Relaxed surfaces of PbAl3Ga2TaO11 (P63mc)

Miller indices refer to the conventional cell with roughly a = 5.7 Å, c = 13.6 Å. A slab's termination, or an adsorbate's site, needn't be the most stable one. Unless it was free, the lattice is the bulk crystal's, which may come from another functional.

A (0001) slab (6 Al, 4 Ga, 22 O, 2 Pb and 2 Ta atoms), relaxed in r2SCAN with the first 14 atoms held:
36
Lattice="5.6663 0 0 -2.8331 4.9071 0 0 0 27.4776" pbc="T T F"
Al -1.392 2.468 11.393
Al 1.392 2.468 11.393
Al 0 4.879 11.393
O 0 3.271 12.267
O 1.498 0.865 12.406
O 4.168 0.865 12.406
O 2.833 3.178 12.406
Ga 0 0 13.197
Pb 2.833 1.636 14.28
O 0 1.493 14.774
O -1.54 4.161 14.774
O 1.54 4.161 14.774
Ga 0 3.271 15.222
Ta 0 0 16.207
O 1.358 0.784 7.974
O 4.308 0.784 7.974
O 2.833 3.339 7.974
Pb 0 3.271 8.216
Ga 2.833 1.636 8.538
Ta 0 0 9.127
O 0 1.703 10.219
O -1.358 4.056 10.219
O 1.358 4.056 10.219
O 2.833 1.636 10.399
O 1.433 0.827 17.147
O 4.233 0.827 17.147
O 2.833 3.252 17.147
O 0 3.271 17.169
Al 2.833 0.013 18.285
Al 1.428 2.447 18.285
Al 4.238 2.447 18.285
O 2.833 1.636 19.093
O 0 1.751 19.247
O -1.317 4.032 19.247
O 1.317 4.032 19.247
Ga 0 0 19.476

A (11-20) slab (24 Al, 16 Ga, 88 O, 8 Pb and 8 Ta atoms), relaxed in r2SCAN:
144
Lattice="9.8143 0 0 0 13.6602 0 0 0 26.294" pbc="T T F"
O 3.937 5.806 7.381
O 5.877 12.636 7.381
O 8.741 0.841 7.464
O 1.073 7.671 7.464
O 5.741 3.342 7.848
Al 2.53 6.72 7.82
O 4.073 10.172 7.848
Al 7.285 13.55 7.82
Pb 7.976 2.903 8.465
Pb 1.838 9.733 8.465
Ta 4.941 4.921 8.727
Ta 4.873 11.751 8.727
O 3.433 3.287 8.791
O 6.381 10.117 8.791
O 1.443 1.041 8.868
O 6.539 5.799 8.916
O 8.371 7.871 8.868
O 3.275 12.63 8.916
Al 9.636 0.189 8.997
O 6.556 1.092 8.97
Al 0.178 7.019 8.997
O 3.258 7.922 8.97
O 1.629 5.843 9.072
O 8.185 12.673 9.072
Ga 4.986 2.099 9.175
Ga 1.809 2.776 9.195
Ga 4.828 8.93 9.175
Ga 8.005 9.606 9.195
Al 2.428 0.023 10.167
O 9.003 5.837 10.151
Al 7.386 6.853 10.167
O 0.811 12.667 10.151
O 8.822 1.161 10.289
O 4.106 5.775 10.327
O 0.992 7.991 10.289
O 5.708 12.605 10.327
O 3.98 1.08 10.361
O 0.661 3.388 10.408
O 5.529 3.503 10.36
Al 2.513 6.826 10.441
O 5.834 7.91 10.361
O 9.153 10.219 10.408
O 4.285 10.333 10.36
Al 7.301 13.656 10.441
O 1.682 1.085 11.647
Ta 0.031 4.904 11.624
O 8.132 7.915 11.647
Ta 9.783 11.734 11.624
Al 4.878 0.025 11.706
Ga 9.78 1.887 11.738
O 6.591 5.874 11.709
Al 4.937 6.855 11.706
Ga 0.034 8.717 11.738
O 3.223 12.704 11.709
O 6.471 0.909 11.778
O 8.316 3.514 11.794
Ga 6.552 3.969 11.769
O 1.7 5.796 11.821
O 3.343 7.739 11.778
O 1.498 10.344 11.794
Ga 3.263 10.799 11.769
O 8.114 12.626 11.821
Pb 3.393 3.083 11.916
Pb 6.421 9.914 11.916
O 3.996 1.108 13.045
O 0.735 3.472 12.991
O 5.818 7.938 13.045
O 9.079 10.302 12.991
Al 2.367 0.099 13.089
O 9.046 5.814 13.106
Al 7.447 6.929 13.089
O 0.769 12.645 13.106
Al 7.274 0.099 13.205
O 8.903 1.108 13.249
O 4.138 5.814 13.188
Al 2.54 6.929 13.205
O 0.911 7.938 13.249
O 5.676 12.645 13.188
O 5.643 3.472 13.303
O 4.172 10.302 13.303
Pb 8.3 3.083 14.378
Pb 1.514 9.914 14.378
O 1.564 0.909 14.516
O 3.409 3.514 14.5
Ga 1.644 3.969 14.525
O 6.607 5.796 14.473
O 8.25 7.739 14.516
O 6.405 10.344 14.5
Ga 8.17 10.799 14.525
O 3.207 12.626 14.473
Al 9.785 0.025 14.588
O 6.589 1.085 14.647
Ga 4.873 1.887 14.556
O 1.684 5.874 14.585
Al 0.03 6.855 14.588
O 3.225 7.915 14.647
Ga 4.942 8.717 14.556
O 8.13 12.704 14.585
Ta 4.938 4.904 14.67
Ta 4.876 11.734 14.67
O 8.887 1.08 15.933
O 5.568 3.388 15.886
O 0.622 3.503 15.933
Al 7.421 6.826 15.853
O 0.927 7.91 15.933
O 4.246 10.219 15.886
O 9.193 10.333 15.933
Al 2.394 13.656 15.853
O 3.915 1.161 16.005
O 9.013 5.775 15.967
O 5.899 7.991 16.005
O 0.801 12.605 15.967
Al 7.335 0.023 16.127
O 4.096 5.837 16.143
Al 2.479 6.853 16.127
O 5.718 12.667 16.143
Ga 0.079 2.099 17.119
Ga 6.716 2.776 17.098
Ga 9.735 8.93 17.119
Ga 3.098 9.606 17.098
O 6.536 5.843 17.222
O 3.278 12.673 17.222
Al 4.729 0.189 17.297
O 1.649 1.092 17.324
Al 5.085 7.019 17.297
O 8.165 7.922 17.324
O 6.35 1.041 17.426
O 1.632 5.799 17.378
O 3.464 7.871 17.426
O 8.182 12.63 17.378
O 8.34 3.287 17.503
O 1.474 10.117 17.503
Ta 0.034 4.921 17.567
Ta 9.78 11.751 17.567
Pb 3.069 2.903 17.829
Pb 6.745 9.733 17.829
O 0.834 3.342 18.446
O 8.98 10.172 18.446
Al 7.437 6.72 18.474
Al 2.378 13.55 18.474
O 3.834 0.841 18.83
O 5.98 7.671 18.83
O 8.844 5.806 18.913
O 0.97 12.636 18.913

A (10-10) slab (18 Al, 12 Ga, 66 O, 6 Pb and 6 Ta atoms), relaxed in r2SCAN:
108
Lattice="5.6663 0 0 0 13.6602 0 0 0 31.2571" pbc="T T F"
O 2.833 7.495 7.291
O 0 7.771 7.512
Al 1.466 7.018 8.214
Al 4.2 7.018 8.214
Pb 0 9.718 8.762
O 2.833 5.723 8.988
O 0 5.759 8.957
O 2.833 10.229 9.36
Ga 0 4.036 9.544
O 1.329 7.918 9.827
O 4.337 7.918 9.827
O 1.347 12.689 9.946
O 4.32 12.689 9.946
O 1.578 3.316 9.96
O 4.088 3.316 9.96
Ta 2.833 11.731 10.549
Ta 2.833 4.884 10.644
Al 0 6.968 10.711
Ga 2.833 8.803 10.685
Al 0 13.49 10.805
Ga 2.833 1.957 11.075
O 1.357 5.765 11.45
O 4.309 5.765 11.45
O 1.305 1.039 11.587
O 4.361 1.039 11.587
O 1.57 10.26 11.59
O 4.097 10.26 11.59
O 2.833 3.457 12.244
O 0 7.746 12.336
O 2.833 7.859 12.384
Ga 0 10.647 12.368
O 2.833 12.585 12.42
O 0 12.613 12.452
Pb 0 2.896 12.596
Al 1.398 6.88 13.131
Al 4.268 6.88 13.131
Al 1.468 13.617 13.216
Al 4.198 13.617 13.216
Pb 2.833 9.873 13.772
O 0 1.02 13.944
O 0 5.764 13.9
O 2.833 5.822 13.933
O 2.833 0.907 13.996
Ga 2.833 3.911 14.039
O 0 10.249 14.191
O 1.497 7.877 14.72
O 4.169 7.877 14.72
O 1.265 3.414 14.805
O 4.401 3.414 14.805
O 1.463 12.603 14.859
O 4.203 12.603 14.859
Ga 0 8.652 15.55
Al 2.833 0.094 15.642
Ta 0 4.855 15.598
Al 2.833 6.924 15.615
Ga 0 1.822 15.707
Ta 0 11.686 15.659
O 1.463 5.773 16.399
O 4.203 5.773 16.399
O 1.497 1.047 16.537
O 4.169 1.047 16.537
O 1.265 10.244 16.452
O 4.401 10.244 16.452
O 0 3.419 17.066
Ga 2.833 10.741 17.218
O 2.833 7.737 17.261
O 0 7.85 17.313
O 2.833 12.652 17.324
O 0 12.594 17.357
Pb 2.833 3.043 17.485
Al 1.468 6.787 18.041
Al 4.198 6.787 18.041
Al 1.398 0.05 18.126
Al 4.268 0.05 18.126
Pb 0 9.726 18.661
O 0 5.783 18.805
O 2.833 5.755 18.838
O 0 0.916 18.921
O 2.833 1.029 18.873
Ga 0 3.817 18.889
O 2.833 10.287 19.013
O 1.57 3.429 19.667
O 4.097 3.429 19.667
O 1.305 7.869 19.67
O 4.361 7.869 19.67
O 1.357 12.595 19.807
O 4.309 12.595 19.807
Ga 2.833 8.787 20.183
Al 0 0.138 20.546
Al 0 6.659 20.452
Ga 2.833 1.973 20.573
Ta 2.833 11.714 20.613
Ta 2.833 4.901 20.708
O 1.347 5.859 21.312
O 4.32 5.859 21.312
O 1.578 10.146 21.297
O 4.088 10.146 21.297
O 1.329 1.088 21.43
O 4.337 1.088 21.43
Ga 0 10.866 21.713
O 2.833 3.399 21.897
O 0 12.589 22.3
O 2.833 12.553 22.27
Pb 0 2.888 22.495
Al 1.466 0.188 23.043
Al 4.2 0.188 23.043
O 0 0.941 23.745
O 2.833 0.665 23.966

A (10-11) slab (18 Al, 12 Ga, 66 O, 6 Pb and 6 Ta atoms), relaxed in r2SCAN with the first 40 atoms held:
108
Lattice="5.6663 0 0 2.8331 14.5148 0 0 0 28.6658" pbc="T T F"
O 5.666 11.113 11.938
O 2.833 10.951 11.979
O 4.219 8.831 12.068
O 7.114 8.831 12.068
Ta 5.666 7.677 12.542
O 2.833 3.417 12.749
O 1.293 6.076 12.76
O 4.373 6.076 12.76
O 5.666 3.515 12.884
Ga 2.833 13.731 12.978
Al 1.441 2.322 13.21
Al 4.225 2.322 13.21
Al 2.833 9.584 13.196
O 2.833 1.027 13.591
O 5.666 1.047 13.636
Ga 2.833 6.198 13.748
O 4.373 13.009 13.664
O 6.959 13.009 13.664
Ga 5.666 11.273 13.833
O 2.833 8.028 14.405
O 5.666 7.984 14.427
O 4.168 10.236 14.379
O 7.164 10.236 14.379
Ta 5.666 14.105 14.851
Pb 5.666 4.758 14.969
O 1.335 2.734 15.061
O 4.331 2.734 15.061
O 2.833 5.174 15.27
Al 4.274 8.74 15.546
Al 7.058 8.74 15.546
Al 5.666 1.478 15.559
Pb 2.833 11.739 15.739
O 5.666 12.252 15.771
O 1.386 0.179 15.95
O 4.28 0.179 15.95
Ga 2.833 3.186 16.142
O 5.666 9.292 16.598
O 2.833 9.454 16.556
O 4.28 7.172 16.686
O 7.052 7.172 16.686
O 4.259 10.413 7.507
O 7.074 10.413 7.507
Ta 2.833 9.287 8.001
O 2.833 4.944 8.146
O 5.666 5.174 8.229
O 1.573 7.734 8.234
O 4.093 7.734 8.234
Al 5.666 10.822 8.516
Al 1.385 4.125 8.709
Al 4.281 4.125 8.709
Ga 5.666 7.031 8.705
Ga 2.833 0.856 8.848
O 5.666 2.754 8.802
O 1.231 0.106 8.959
O 4.435 0.106 8.959
O 2.833 2.651 9.008
Ga 2.833 12.932 9.528
O 4.352 11.921 9.7
O 6.981 11.921 9.7
O 2.833 9.654 9.848
O 5.666 9.721 9.905
Ta 5.666 1.345 10.14
Pb 2.833 6.703 10.056
O 1.478 4.365 10.483
O 4.188 4.365 10.483
O 5.666 6.762 10.625
Al 4.249 10.337 10.912
Al 7.084 10.337 10.912
Al 2.833 3.24 10.968
Pb 5.666 13.256 11.189
O 2.833 13.975 11.151
O 1.44 1.829 11.262
O 4.226 1.829 11.262
Ga 5.666 4.939 11.555
Ta 2.833 6.052 17.16
O 1.548 4.375 17.394
O 4.118 4.375 17.394
O 5.666 1.706 17.498
O 2.833 1.822 17.485
Ga 5.666 11.899 17.584
Al 1.418 0.485 17.788
Al 4.248 0.485 17.788
Al 5.666 7.977 17.854
O 4.088 11.377 18.222
O 7.245 11.377 18.222
O 5.666 13.835 18.183
O 2.833 13.873 18.238
Ga 5.666 4.654 18.372
Ga 2.833 9.749 18.486
O 2.833 6.216 19.03
O 4.324 8.619 18.99
O 7.009 8.619 18.99
O 5.666 6.383 19.052
Pb 2.833 3.225 19.413
O 1.607 1.055 19.685
O 4.059 1.055 19.685
Ga 5.666 1.819 19.669
Ta 2.833 12.378 19.694
O 5.666 3.592 19.87
Al 5.666 14.111 20.046
Al 1.451 7.237 20.204
Al 4.215 7.237 20.204
O 2.833 10.585 20.309
Pb 5.666 9.96 20.617
O 4.316 13.106 20.575
O 7.017 13.106 20.575
O 5.666 7.725 21.147
O 2.833 7.297 21.226
